Relaxed point defects in Pb2GeO6 (P321)

Each is one defect in a periodic cell, named by the atoms that it adds and removes. Nearby atoms may have rearranged, and its site needn't be the most stable one. Unless it was free, the lattice is the bulk crystal's, which may come from another functional.

One interstitial Cu atom (CuGe6O36Pb12, net moment 0.9 μB), relaxed in r2SCAN with the lattice free:
55
Lattice="4.4708 7.7436 0.0001 0 -0.0002 9.8348 0 -15.487 -9.8351" pbc="T T T"
Ge 0.005 -15.451 -9.81
O 1.258 -11.269 -6.237
O 3.199 -8.615 -5.97
O 4.328 -6.149 -5.97
Ge 0.005 -15.451 -4.904
Pb 2.768 -10.534 -4.897
Pb 2.882 -4.816 -4.897
O 3.221 -6.763 -3.841
O 0.25 -6.704 -3.636
O 1.249 -4.125 -3.636
O 1.396 -9.546 -3.479
O 4.423 -4.122 -3.479
O 3.136 -1.712 -3.479
Ge 0.005 -5.127 -2.699
Pb 1.875 -7.674 -2.455
Pb 1.276 -2.233 -2.454
Ge 0.005 -10.289 -2.43
O 1.383 -5.778 -1.418
O 3.222 1.749 -1.417
O 4.35 4.137 -1.417
O 1.2 -11.295 -1.318
O 0.278 -8.75 -1.318
O 3.006 -3.078 -1.318
O 3.197 -8.598 -1.054
O 4.344 -6.155 -1.054
O 1.415 -0.627 -1.054
Pb 2.655 -10.45 0.02
Cu 0.005 -5.127 -0.049
Pb 3.01 -4.76 0.02
Pb 3.29 -0.169 0.02
O 3.217 -6.756 1.069
O 1.458 0.65 1.069
O 4.28 6.213 1.07
O 0.183 -6.646 1.319
O 1.231 -4.212 1.319
O 3.07 3.222 1.319
O 0.027 -11.839 1.451
O 1.335 -9.495 1.451
O 3.122 -1.79 1.451
Pb 1.885 -7.666 2.477
Pb 1.263 -2.228 2.477
Pb 1.336 2.258 2.478
Ge 0.005 -10.289 2.573
Ge 0.005 -5.127 2.618
O 0.227 -8.714 3.597
O 1.42 -5.848 3.557
O 3 -3.141 3.598
O 3.143 1.752 3.557
O 4.392 4.204 3.557
O 1.428 -0.616 3.865
Pb 3.306 -0.03 4.938
O 1.449 0.649 5.994
O 4.284 6.221 5.994
O 2.986 3.194 6.199
Pb 1.334 2.271 7.38
